Relaxed point defects in B4C (Cm)

Each is one defect in a periodic cell, named by the atoms that it adds and removes. Nearby atoms may have rearranged, and its site needn't be the most stable one. Unless it was free, the lattice is the bulk crystal's, which may come from another functional.

Re in place of one C atom (B96C23Re, charge +3), loosely relaxed in r2SCAN:
120
Lattice="-4.8624 0 8.8413 -8.7532 -5.5942 -0.0008 8.7532 -5.5942 0.0008" pbc="T T T"
B 0.005 -11.182 0
B -4.379 -8.36 0.021
C -2.653 -8.339 0.023
B 0.01 -5.593 0.005
B -3.479 -4.192 0.416
B 0.858 -9.734 0.522
B 0.878 -7.027 0.536
B 5.27 -6.934 0.516
B 0.892 -4.16 0.525
B 0.844 -1.456 0.515
B -3.497 -6.911 0.562
B 5.24 -4.198 0.56
B -6.432 -6.495 1.34
B -6.365 -4.673 1.329
B -1.924 -3.648 1.284
B -1.974 -1.866 1.314
B -0.574 -10.249 1.446
B -2.004 -9.234 1.387
B 3.817 -7.479 1.409
B -2.015 -7.418 1.415
B 2.393 -6.495 1.354
B -0.543 -4.675 1.43
B 2.392 -4.695 1.352
B -4.931 -3.689 1.378
B -0.574 -0.894 1.431
B -4.942 -7.489 1.49
B -0.565 -6.479 1.457
B 3.795 -3.704 1.471
B -3.322 -4.169 2.08
B -3.428 -9.8 2.303
B 0.949 -9.745 2.279
B 0.958 -7.011 2.279
B 5.352 -6.956 2.27
B 0.962 -4.167 2.277
B 0.9 -1.441 2.28
B -3.526 -6.887 2.392
B -5.237 -5.991 2.527
B -7.004 -5.61 2.81
B 1.841 -5.588 2.798
B -2.479 -2.775 2.763
B -2.582 -8.345 2.852
B -8.77 -5.594 2.912
B 0.059 -5.589 2.913
B -4.344 -2.77 2.904
B -4.364 -8.423 2.971
C 1.082 -8.387 3.101
C 5.452 -5.599 3.106
C 1.096 -2.797 3.103
B -0.263 -8.396 3.578
B 4.111 -5.572 3.599
B -0.24 -2.809 3.589
Re -3.992 -4.994 3.732
C -1.597 -8.405 4.1
C -5.965 -5.693 4.052
C 2.77 -5.581 4.098
C -1.583 -2.8 4.082
C -5.086 -8.408 4.432
C -9.458 -5.597 4.401
C -0.615 -5.612 4.42
B -6.795 -2.796 4.407
B 1.939 -2.812 4.445
C -5.086 -2.74 4.373
B -2.432 -0.007 4.427
B -2.245 -5.655 4.488
B 2.811 -6.929 4.949
B -5.956 -4.284 4.922
B -1.55 -1.44 4.949
B -1.559 -9.763 4.953
B -1.48 -7.086 4.982
B -5.946 -6.99 4.961
B 2.814 -4.237 4.974
B -1.5 -4.138 4.968
B -4.415 -1.898 5.746
B -4.425 -9.303 5.793
B -4.429 -7.505 5.767
B -8.799 -6.503 5.771
B -2.986 -6.518 5.837
B -0.007 -6.509 5.793
B -8.802 -4.703 5.761
B -0.014 -4.692 5.793
B -7.377 -3.723 5.842
B -4.429 -3.715 5.762
B -3.003 -10.286 5.861
B -7.382 -7.486 5.871
B 1.399 -7.494 5.853
B -2.948 -4.687 5.88
B 1.383 -3.702 5.888
B -2.993 -0.917 5.855
B -1.482 -9.769 6.694
B -5.857 -6.968 6.707
B -1.46 -7.021 6.712
B 2.912 -6.973 6.69
B -5.861 -4.24 6.689
B -1.451 -4.159 6.723
B 2.892 -4.219 6.723
B -1.48 -1.424 6.699
B -4.981 -8.388 7.231
B -9.36 -5.597 7.208
B -0.595 -5.587 7.234
B -4.976 -2.81 7.206
B -11.152 -5.595 7.324
B -2.396 -5.594 7.344
B -6.762 -2.797 7.299
B -6.782 -8.372 7.36
C -1.352 -8.391 7.508
C -5.715 -5.593 7.522
C 3.026 -5.609 7.529
C -1.342 -2.785 7.542
B -2.697 -8.386 7.987
B -7.065 -5.621 7.976
B 1.681 -5.567 8.003
B -2.693 -2.795 7.99
C -4.027 -8.382 8.517
C -8.407 -5.59 8.492
C 0.343 -5.555 8.53
C -4.033 -2.802 8.496
B -0.468 -8.347 8.796
C -11.876 -5.578 8.814
C -3.12 -5.595 8.822
C -7.485 -2.77 8.769

Re in place of one C atom (B96C23Re, charge +1), loosely relaxed in r2SCAN:
120
Lattice="-4.8624 0 8.8413 -8.7532 -5.5942 -0.0008 8.7532 -5.5942 0.0008" pbc="T T T"
B 4.388 -8.367 0.018
B -0.007 -5.597 0
B 4.387 -2.825 0.02
B 0.883 -9.745 0.469
B -3.511 -6.96 0.511
B 0.858 -7.033 0.525
B 5.258 -6.939 0.536
B -3.508 -4.229 0.511
B 0.855 -4.158 0.523
B 5.26 -4.249 0.535
B 0.887 -1.445 0.466
B -0.566 -10.263 1.344
B -1.99 -9.285 1.332
B -1.999 -7.485 1.338
B -6.365 -6.511 1.31
B 2.374 -6.496 1.341
B -6.365 -4.682 1.304
B 2.373 -4.694 1.338
B -2 -3.71 1.343
B -1.991 -1.909 1.331
B -0.565 -0.927 1.343
B -4.944 -7.496 1.425
B 3.814 -7.459 1.445
B -0.577 -6.499 1.437
B -0.577 -4.69 1.435
B -4.944 -3.692 1.425
B 3.814 -3.728 1.45
B 0.948 -9.743 2.196
B 0.949 -1.446 2.196
B -3.446 -6.964 2.262
B 0.935 -7.017 2.273
B 5.347 -6.958 2.29
B -3.448 -4.226 2.262
B 0.932 -4.17 2.274
B 5.349 -4.231 2.29
B -8.75 -5.594 2.684
B -6.958 -5.593 2.719
B -2.562 -8.376 2.785
B 1.83 -5.593 2.783
B -2.565 -2.814 2.786
B -4.349 -8.396 2.896
B 0.023 -5.594 2.911
B -4.351 -2.794 2.895
C 1.049 -8.406 3.087
C -3.351 -5.596 3.106
C 5.58 -5.596 3.142
C 1.045 -2.784 3.088
B -0.302 -8.427 3.584
B -4.702 -5.595 3.568
B 4.215 -5.598 3.569
B -0.304 -2.742 3.598
C 2.84 -5.595 4.028
C -1.645 -8.345 4.077
C -6.05 -5.592 4.092
C -1.649 -2.846 4.078
C -5.081 -8.395 4.377
B 1.953 -8.356 4.39
B -10.957 -5.595 4.431
B -2.46 -5.596 4.424
C -0.717 -5.594 4.393
C -5.077 -2.791 4.377
B 1.95 -2.835 4.39
Re -8.521 -5.607 4.765
B -5.945 -6.977 4.949
B -1.571 -7.014 4.942
B 2.848 -6.933 4.913
B 2.849 -4.257 4.913
B -5.941 -4.211 4.947
B -1.574 -4.178 4.941
B -1.541 -9.663 4.98
B -1.541 -1.53 4.984
B -4.418 -9.301 5.744
B -4.416 -1.892 5.743
B -2.994 -10.286 5.835
B -4.426 -7.494 5.756
B 1.395 -7.427 5.822
B -0.059 -6.489 5.76
B -0.059 -4.704 5.756
B 1.394 -3.761 5.823
B -4.427 -3.701 5.76
B -2.997 -0.899 5.837
B -7.335 -7.585 5.888
B -3.011 -6.499 5.859
B -3.01 -4.69 5.857
B -7.334 -3.6 5.885
B -8.913 -7.002 6.035
B -8.909 -4.194 6.025
B -5.854 -6.981 6.701
B -1.494 -7 6.698
B 2.907 -6.953 6.669
B -5.855 -4.208 6.698
B -1.495 -4.19 6.698
B 2.905 -4.235 6.667
B -1.609 -9.68 6.768
B -1.615 -1.511 6.772
B -4.977 -8.401 7.194
B -9.346 -5.593 7.157
B -0.613 -5.594 7.213
B -4.98 -2.787 7.194
B -6.753 -8.424 7.34
B -11.18 -5.594 7.305
B -2.416 -5.595 7.327
B -6.755 -2.764 7.338
C -5.746 -5.593 7.513
C 3.027 -5.595 7.484
C -1.379 -8.313 7.592
C -1.382 -2.88 7.593
B -2.718 -8.352 8.025
B -7.073 -5.592 8.032
B 1.686 -5.593 7.982
B -2.721 -2.841 8.025
C -4.063 -8.38 8.484
C -8.43 -5.594 8.479
C 0.35 -5.593 8.496
C -4.065 -2.809 8.485
C -7.505 -8.401 8.814
C -11.873 -5.593 8.783
C -3.141 -5.596 8.813
B 3.903 -5.596 8.783
C -7.504 -2.787 8.814

Re in place of one C atom (B96C23Re, charge -1), loosely relaxed in r2SCAN:
120
Lattice="-4.8624 0 8.8413 -8.7532 -5.5942 -0.0008 8.7532 -5.5942 0.0008" pbc="T T T"
B -0.014 -5.594 0.01
B -4.36 -2.779 0.028
B 4.39 -2.819 0.029
B 0.905 -9.735 0.397
B 0.898 -1.447 0.408
B 0.862 -7.029 0.528
B 5.257 -6.943 0.543
B 0.858 -4.158 0.532
B 5.257 -4.246 0.54
B -3.491 -6.973 0.58
B -3.487 -4.215 0.58
B -0.572 -10.233 1.199
B -0.576 -0.937 1.209
B -1.991 -9.278 1.318
B -6.366 -6.513 1.275
B -6.359 -4.68 1.261
B -1.989 -1.91 1.322
B -4.938 -7.504 1.441
B -1.982 -7.498 1.383
B -0.573 -6.502 1.447
B 2.363 -6.501 1.358
B -0.573 -4.686 1.447
B 2.364 -4.692 1.356
B -4.936 -3.683 1.441
B -1.982 -3.695 1.387
B 3.814 -7.461 1.453
B 3.814 -3.726 1.456
B 0.97 -9.722 2.121
B 0.956 -1.449 2.135
B -3.425 -6.99 2.313
B 0.91 -7.042 2.296
B 5.348 -6.955 2.297
B -3.427 -4.2 2.312
B 5.35 -4.233 2.295
B 0.909 -4.147 2.298
B -8.834 -5.568 2.453
B -6.944 -5.586 2.639
B -2.516 -8.416 2.841
B 1.812 -5.594 2.786
B -2.52 -2.775 2.841
B -4.341 -8.404 2.912
B 0.021 -5.596 2.915
B -4.341 -2.784 2.914
C 1.004 -8.435 3.065
C -3.342 -5.596 3.129
C 5.529 -5.594 3.146
C 0.994 -2.751 3.067
B -4.703 -5.59 3.561
B 4.171 -5.596 3.593
B -0.259 -8.992 3.712
B -0.273 -2.223 3.724
C -6.065 -5.588 4.047
C -1.575 -8.408 4.128
C 2.803 -5.594 4.055
C -1.589 -2.799 4.134
C -5.094 -8.38 4.377
B 1.9 -8.408 4.375
B -11.014 -5.602 4.438
Re -8.565 -5.622 4.397
B -2.427 -5.601 4.431
C -0.7 -5.597 4.393
C -5.089 -2.805 4.381
B 1.896 -2.781 4.372
B -5.955 -6.962 4.936
B -1.53 -7.048 4.921
B 2.808 -6.969 4.906
B -5.949 -4.222 4.939
B -1.539 -4.155 4.925
B 2.809 -4.22 4.903
B -1.505 -9.741 5.024
B -1.51 -1.466 5.029
B -4.423 -9.287 5.736
B -4.429 -7.481 5.744
B -4.421 -1.906 5.735
B 1.368 -7.482 5.826
B -2.988 -6.508 5.849
B -0.051 -6.497 5.76
B -2.99 -4.691 5.85
B -0.052 -4.7 5.758
B -4.425 -3.714 5.752
B 1.365 -3.705 5.824
B -2.988 -10.293 5.854
B -7.376 -7.5 5.908
B -7.374 -3.681 5.914
B -2.992 -0.899 5.858
B -8.86 -6.6 6.137
B -8.848 -4.604 6.125
B 2.887 -6.976 6.644
B 2.883 -4.208 6.639
B -5.861 -6.963 6.689
B -1.477 -7.014 6.691
B -5.862 -4.222 6.691
B -1.481 -4.184 6.693
B -1.549 -9.742 6.801
B -1.559 -1.455 6.808
B -4.987 -8.381 7.177
B -0.608 -5.597 7.211
B -4.987 -2.801 7.181
B -6.773 -8.403 7.33
B -11.188 -5.596 7.345
B -2.409 -5.598 7.325
B -6.769 -2.779 7.332
B -9.442 -5.596 7.411
C 3.006 -5.591 7.412
C -5.77 -5.593 7.527
C -1.346 -8.342 7.579
C -1.356 -2.857 7.582
B -2.698 -8.341 7.971
B 1.682 -5.594 7.954
B -2.704 -2.845 7.985
B -7.103 -5.592 8.055
C -4.041 -8.352 8.443
C 0.358 -5.594 8.502
C -4.049 -2.828 8.455
C -8.42 -5.593 8.626
C -11.907 -5.591 8.745
B 3.897 -5.594 8.694
C -7.507 -8.384 8.827
C -3.139 -5.594 8.82
C -7.503 -2.799 8.83

Re in place of one C atom (B96C23Re, charge -3), loosely relaxed in r2SCAN:
120
Lattice="-4.8624 0 8.8413 -8.7532 -5.5942 -0.0008 8.7532 -5.5942 0.0008" pbc="T T T"
B -4.345 -8.402 0.004
B -4.348 -2.789 0.003
B 0.949 -9.737 0.443
B 0.95 -1.451 0.442
B 0.83 -7.013 0.535
B 5.27 -6.952 0.533
B -3.483 -4.235 0.549
B 0.828 -4.172 0.536
B 5.274 -4.237 0.533
B -3.482 -6.955 0.552
B -0.493 -10.252 1.321
B -6.301 -6.516 1.267
B -6.301 -4.679 1.264
B -1.962 -1.901 1.349
B -0.492 -0.935 1.321
B -1.961 -9.292 1.352
B -4.914 -7.507 1.415
B -1.99 -7.5 1.36
B 3.802 -7.471 1.426
B 2.336 -6.498 1.37
B 2.337 -4.692 1.368
B -4.916 -3.682 1.415
B -1.993 -3.695 1.365
B 3.806 -3.714 1.432
B -0.602 -6.504 1.453
B -0.603 -4.682 1.453
B 1.059 -9.724 2.156
B 1.061 -1.466 2.154
B 0.879 -7.058 2.322
B -3.431 -6.984 2.286
B 5.326 -6.969 2.275
B -3.434 -4.206 2.284
B 5.331 -4.221 2.275
B 0.876 -4.128 2.325
B -8.523 -5.597 2.56
B -6.84 -5.595 2.68
B -2.541 -8.383 2.807
B 1.771 -5.593 2.807
B -2.543 -2.804 2.808
B -4.352 -8.403 2.898
B -0.008 -5.594 2.921
B -4.354 -2.785 2.897
C 0.96 -8.456 3.122
C -3.313 -5.595 3.108
C 5.393 -5.594 3.078
C 0.956 -2.728 3.127
B -4.649 -5.595 3.593
B 4.062 -5.595 3.562
B -0.356 -9.004 3.8
B -0.36 -2.174 3.801
C -1.68 -8.316 4.117
C -5.994 -5.595 4.077
C 2.739 -5.594 4.099
C -1.676 -2.872 4.115
C -5.091 -8.399 4.389
B 1.898 -8.405 4.404
Re -9.264 -5.577 4.365
B -2.446 -5.594 4.443
C -0.711 -5.595 4.411
C -5.09 -2.788 4.387
B 1.897 -2.786 4.405
B 6.139 -5.592 4.504
B -1.82 -9.628 4.938
B -5.935 -6.975 4.947
B -1.567 -7.009 4.937
B 2.804 -6.97 4.942
B -5.929 -4.215 4.944
B -1.568 -4.18 4.936
B 2.807 -4.22 4.942
B -1.807 -1.556 4.938
B -4.446 -9.282 5.797
B -4.418 -7.493 5.764
B -0.06 -6.496 5.774
B -0.059 -4.698 5.771
B -4.416 -3.699 5.765
B -4.444 -1.911 5.791
B -3.064 -10.256 5.916
B 1.374 -7.476 5.863
B -3 -6.499 5.872
B -2.999 -4.689 5.869
B -7.299 -3.652 5.95
B 1.375 -3.713 5.866
B -3.062 -0.935 5.916
B -7.301 -7.54 5.953
B -8.584 -6.5 6.093
B -8.571 -4.706 6.099
B -1.481 -9.772 6.706
B -5.813 -6.963 6.704
B -1.487 -7.012 6.701
B 2.889 -6.975 6.694
B -5.808 -4.225 6.699
B -1.486 -4.177 6.7
B 2.889 -4.215 6.696
B -1.489 -1.421 6.716
B -4.964 -8.383 7.211
B -0.619 -5.594 7.223
B -4.965 -2.804 7.208
B -11.196 -5.597 7.312
B -2.427 -5.595 7.347
B -6.728 -8.412 7.358
B -9.42 -5.598 7.391
B -6.731 -2.778 7.355
C -1.325 -8.384 7.531
B -7.487 -5.59 7.498
C -5.906 -5.593 7.491
C 3.034 -5.595 7.489
C -1.328 -2.812 7.536
B -2.668 -8.373 7.979
B 1.696 -5.595 7.98
B -2.672 -2.818 7.98
C -4.005 -8.355 8.474
C 0.36 -5.594 8.499
C -4.01 -2.829 8.472
C -8.468 -5.599 8.634
C -7.479 -8.385 8.833
B -13.574 -5.595 8.774
C -11.84 -5.593 8.762
B -5.022 -5.594 8.839
C -3.19 -5.592 8.827
C -7.48 -2.802 8.831

Re in place of one C atom (B96C23Re, charge -2, atomic moments summing to 0.7 μB), loosely relaxed in r2SCAN:
120
Lattice="-4.8624 0 8.8413 -8.7532 -5.5942 -0.0008 8.7532 -5.5942 0.0008" pbc="T T T"
B -0.017 -5.595 0.014
B -4.358 -2.78 0.028
B 4.39 -2.819 0.029
B 0.913 -9.74 0.402
B 0.906 -1.444 0.413
B 0.865 -7.031 0.53
B 5.257 -6.945 0.544
B 0.86 -4.157 0.533
B 5.258 -4.244 0.542
B -3.492 -6.971 0.574
B -3.486 -4.219 0.574
B -0.572 -10.226 1.184
B -0.575 -0.948 1.194
B -1.991 -9.276 1.313
B -6.37 -6.513 1.29
B -6.365 -4.68 1.279
B -1.988 -1.912 1.316
B -4.94 -7.505 1.439
B -1.981 -7.496 1.379
B -0.572 -6.503 1.449
B 2.362 -6.501 1.362
B -0.572 -4.687 1.448
B 2.362 -4.692 1.359
B -4.936 -3.685 1.44
B -1.98 -3.696 1.384
B 3.814 -7.464 1.453
B 3.815 -3.726 1.456
B 0.959 -9.727 2.136
B 0.947 -1.449 2.152
B -3.427 -6.989 2.308
B 0.909 -7.046 2.303
B 5.348 -6.959 2.298
B -3.425 -4.202 2.307
B 5.351 -4.232 2.296
B 0.907 -4.144 2.303
B -8.883 -5.571 2.431
B -6.949 -5.59 2.659
B -2.514 -8.412 2.839
B 1.809 -5.594 2.787
B -2.515 -2.779 2.839
B -4.338 -8.403 2.912
B 0.022 -5.596 2.914
B -4.337 -2.788 2.913
C 1.014 -8.434 3.068
C -3.338 -5.597 3.129
C 5.511 -5.595 3.143
C 1.005 -2.757 3.072
B -4.7 -5.592 3.569
B 4.16 -5.596 3.597
B -0.252 -9.001 3.736
B -0.26 -2.207 3.748
C -1.588 -8.395 4.127
C -6.059 -5.591 4.053
C 2.793 -5.595 4.059
C -1.595 -2.807 4.132
C -5.083 -8.39 4.383
B 1.91 -8.407 4.376
B -11.018 -5.599 4.438
Re -8.621 -5.608 4.353
B -2.425 -5.6 4.436
C -0.697 -5.597 4.394
C -5.077 -2.798 4.386
B 1.907 -2.786 4.375
B -5.956 -6.97 4.938
B -1.527 -7.047 4.919
B 2.812 -6.973 4.91
B -5.949 -4.219 4.94
B -1.535 -4.154 4.923
B 2.814 -4.219 4.909
B -1.515 -9.723 5.023
B -1.516 -1.477 5.025
B -4.418 -9.293 5.741
B -4.425 -7.482 5.747
B -4.415 -1.904 5.739
B 1.372 -7.485 5.832
B -0.046 -6.497 5.759
B -0.048 -4.7 5.757
B -4.423 -3.716 5.754
B 1.371 -3.705 5.833
B -2.983 -10.286 5.856
B -7.375 -7.507 5.929
B -2.984 -6.508 5.853
B -2.986 -4.692 5.853
B -7.373 -3.681 5.931
B -2.984 -0.907 5.858
B -8.847 -6.616 6.106
B -8.841 -4.586 6.095
B 2.893 -6.98 6.648
B 2.891 -4.212 6.646
B -5.857 -6.972 6.693
B -1.472 -7.013 6.692
B -5.857 -4.22 6.694
B -1.475 -4.185 6.693
B -1.547 -9.74 6.794
B -1.552 -1.458 6.799
B -4.977 -8.388 7.182
B -0.603 -5.597 7.21
B -4.978 -2.8 7.185
B -6.756 -8.414 7.336
B -11.171 -5.599 7.348
B -2.404 -5.599 7.328
B -6.756 -2.777 7.336
B -9.423 -5.596 7.382
C 3.014 -5.597 7.411
C -5.766 -5.596 7.527
C -1.339 -8.338 7.581
C -1.349 -2.862 7.583
B -2.689 -8.36 7.967
B -7.113 -5.597 8.022
B 1.69 -5.594 7.956
B -2.695 -2.829 7.976
C -4.03 -8.356 8.447
C 0.364 -5.594 8.503
C -4.038 -2.825 8.457
C -8.42 -5.593 8.617
C -11.905 -5.593 8.744
B 3.905 -5.596 8.69
C -7.507 -8.385 8.827
C -3.137 -5.594 8.822
C -7.501 -2.801 8.829

Re in place of one C atom (B96C23Re, atomic moments summing to 0.9 μB), loosely relaxed in r2SCAN:
120
Lattice="-4.8624 0 8.8413 -8.7532 -5.5942 -0.0008 8.7532 -5.5942 0.0008" pbc="T T T"
B -0.014 -5.588 0.01
B -4.359 -2.788 0.017
B 4.389 -2.821 0.026
B 0.895 -9.719 0.419
B 0.88 -1.431 0.439
B 0.873 -7.017 0.519
B 5.257 -6.952 0.539
B 0.857 -4.151 0.537
B 5.253 -4.249 0.538
B -3.49 -6.969 0.568
B -3.49 -4.22 0.573
B -0.586 -10.219 1.211
B -0.592 -0.913 1.227
B -2.002 -9.275 1.314
B -6.36 -6.494 1.289
B 2.378 -6.485 1.348
B -6.361 -4.669 1.272
B -1.993 -1.911 1.329
B -4.937 -7.498 1.433
B -1.984 -7.493 1.372
B 3.811 -7.465 1.44
B -0.568 -6.499 1.443
B -0.574 -4.687 1.45
B 2.367 -4.682 1.358
B -4.939 -3.683 1.435
B -1.986 -3.7 1.384
B 3.812 -3.723 1.454
B 0.947 -9.722 2.155
B 0.951 -1.428 2.171
B -3.43 -6.984 2.303
B 0.944 -7.008 2.273
B 5.338 -6.966 2.292
B -3.434 -4.21 2.305
B 5.345 -4.238 2.293
B 0.914 -4.147 2.295
B -8.85 -5.517 2.473
B -6.926 -5.57 2.659
B -2.538 -8.413 2.818
B 1.823 -5.582 2.79
B -2.539 -2.794 2.837
B -4.35 -8.4 2.908
B 0.024 -5.588 2.916
B -4.351 -2.789 2.91
C 1.061 -8.404 3.068
C -3.337 -5.603 3.128
C 5.521 -5.606 3.133
C 0.988 -2.764 3.079
B -0.273 -8.423 3.588
B -4.694 -5.59 3.575
B 4.17 -5.607 3.595
B -0.323 -2.36 3.723
C -1.591 -8.409 4.118
C -6.052 -5.574 4.064
C 2.802 -5.595 4.061
C -1.648 -2.855 4.152
Re -8.524 -5.899 4.347
C -5.094 -8.38 4.376
B 1.924 -8.398 4.412
B -11.016 -5.639 4.413
B -2.439 -5.616 4.439
C -0.703 -5.606 4.402
C -5.082 -2.799 4.389
B 1.901 -2.798 4.385
B -5.952 -6.96 4.945
B 2.813 -6.96 4.924
B -1.558 -4.19 4.941
B 2.822 -4.228 4.912
B -1.442 -9.807 4.974
B -1.553 -7.046 4.958
B -5.939 -4.213 4.951
B -1.551 -1.524 5.034
B -4.407 -9.287 5.732
B -4.422 -1.903 5.747
B -2.955 -10.294 5.83
B -4.427 -7.485 5.752
B 1.371 -7.482 5.848
B -0.051 -6.502 5.774
B -0.054 -4.71 5.766
B -4.419 -3.711 5.763
B 1.372 -3.72 5.832
B -7.367 -7.52 5.923
B -2.999 -6.515 5.865
B -2.995 -4.706 5.865
B -7.365 -3.684 5.925
B -2.994 -0.907 5.862
B -8.787 -4.666 6.013
B -8.867 -6.635 6.159
B 2.899 -4.214 6.647
B -1.485 -9.762 6.749
B -5.853 -6.965 6.697
B -1.48 -7.027 6.705
B 2.893 -6.972 6.66
B -5.854 -4.217 6.699
B -1.484 -4.199 6.703
B -1.58 -1.459 6.826
B -4.974 -8.384 7.182
B -0.607 -5.606 7.222
B -4.982 -2.796 7.197
B -6.76 -8.411 7.34
B -11.175 -5.589 7.345
B -2.409 -5.606 7.338
B -6.765 -2.78 7.34
B -9.428 -5.597 7.392
C 3.016 -5.587 7.426
C -5.762 -5.593 7.528
C -1.332 -8.381 7.552
C -1.364 -2.871 7.587
B -2.682 -8.348 7.966
B -7.099 -5.582 8.044
B 1.686 -5.6 7.956
B -2.706 -2.833 8.006
C -4.024 -8.348 8.451
C 0.361 -5.599 8.506
C -4.051 -2.809 8.482
C -8.419 -5.592 8.609
B 3.901 -5.582 8.708
C -7.508 -8.386 8.825
C -11.903 -5.567 8.761
C -3.138 -5.586 8.823
C -7.5 -2.801 8.832

Re in place of one C atom (B96C23Re, charge +2, atomic moments summing to 2.7 μB), loosely relaxed in r2SCAN:
120
Lattice="-4.8624 0 8.8413 -8.7532 -5.5942 -0.0008 8.7532 -5.5942 0.0008" pbc="T T T"
B 8.731 -5.593 0.012
B 0.844 -9.755 0.535
B 0.868 -7.051 0.526
B -3.585 -6.982 0.495
B 5.228 -6.937 0.526
B -3.585 -4.207 0.497
B 5.233 -4.246 0.525
B 0.867 -4.132 0.527
B 0.846 -1.429 0.535
B -2.075 -7.559 1.346
B -6.399 -6.498 1.322
B 2.358 -6.485 1.342
B -6.399 -4.689 1.32
B 2.359 -4.701 1.341
B -2.073 -3.626 1.343
B -2.011 -9.321 1.371
B -5.039 -7.539 1.395
B 3.774 -7.439 1.418
B -0.53 -6.516 1.434
B -0.531 -4.662 1.431
B 3.777 -3.744 1.419
B -5.041 -3.644 1.393
B -2.013 -1.864 1.367
B -0.571 -10.285 1.461
B -0.572 -0.898 1.462
B -3.64 -7.121 2.274
B -7.796 -7.005 2.29
B 0.957 -7.033 2.289
B 5.285 -6.927 2.277
B 5.288 -4.255 2.277
B -7.797 -4.178 2.291
B 0.957 -4.151 2.291
B -3.642 -4.057 2.273
Re -2.307 -5.59 2.521
B -2.609 -8.445 2.823
B -6.831 -5.592 2.789
B 1.835 -5.59 2.803
B -2.609 -2.737 2.823
B -4.424 -8.473 2.924
B -8.692 -5.593 2.94
B -4.426 -2.708 2.924
B 0.073 -5.592 2.955
C 1.067 -8.393 3.113
C 5.429 -5.592 3.117
C 1.067 -2.791 3.112
B -4.266 -5.592 3.3
B -0.277 -8.43 3.598
B 4.096 -5.591 3.629
B -0.276 -2.754 3.599
C -5.691 -5.591 3.972
C -1.629 -8.393 4.088
C 2.749 -5.591 4.103
C -1.628 -2.791 4.088
B -6.807 -8.375 4.427
C -5.095 -8.419 4.409
C -9.452 -5.591 4.406
B -6.807 -2.811 4.427
C -5.094 -2.763 4.41
B -2.434 0.001 4.424
C -0.667 -5.594 4.472
B -2.427 -5.593 4.57
B -5.86 -6.929 4.895
B -5.857 -4.255 4.895
B -1.568 -9.756 4.955
B -1.561 -7.057 4.989
B 2.797 -6.952 4.967
B 2.798 -4.232 4.966
B -1.56 -4.13 4.991
B -1.564 -1.429 4.954
B -4.438 -9.305 5.78
B -4.424 -7.512 5.775
B -7.362 -7.443 5.828
B -8.807 -6.491 5.768
B -0.043 -6.51 5.805
B -8.808 -4.696 5.766
B -0.044 -4.677 5.804
B -7.361 -3.74 5.831
B -4.422 -3.674 5.779
B -4.437 -1.883 5.779
B -3.012 -10.282 5.858
B 1.369 -7.502 5.865
B -3.022 -6.521 5.892
B -3.022 -4.667 5.892
B 1.369 -3.681 5.868
B -3.011 -0.902 5.86
B -1.497 -9.764 6.697
B -5.856 -6.957 6.678
B -1.494 -7.018 6.72
B 2.877 -6.966 6.709
B -5.854 -4.226 6.677
B -1.496 -4.168 6.72
B 2.878 -4.217 6.707
B -1.495 -1.422 6.697
B -5.003 -8.391 7.218
B -9.385 -5.592 7.211
B -0.628 -5.592 7.235
B -5.001 -2.791 7.219
B -6.791 -8.373 7.317
B -11.178 -5.594 7.326
B -2.424 -5.592 7.345
B -6.79 -2.811 7.318
C -1.384 -8.39 7.518
C -5.745 -5.592 7.523
C 3.006 -5.591 7.533
C -1.382 -2.799 7.517
B -7.112 -5.593 7.934
B -2.729 -8.413 7.99
B 1.664 -5.593 7.987
B -2.726 -2.769 7.992
C -4.062 -8.397 8.513
C -8.44 -5.594 8.511
C 0.329 -5.593 8.506
C -4.059 -2.786 8.513
C -7.539 -8.386 8.804
B -0.522 -8.354 8.821
C -11.91 -5.592 8.81
B -4.869 -5.593 8.828
C -3.161 -5.591 8.819
C -7.537 -2.796 8.805
B -0.524 -2.832 8.823
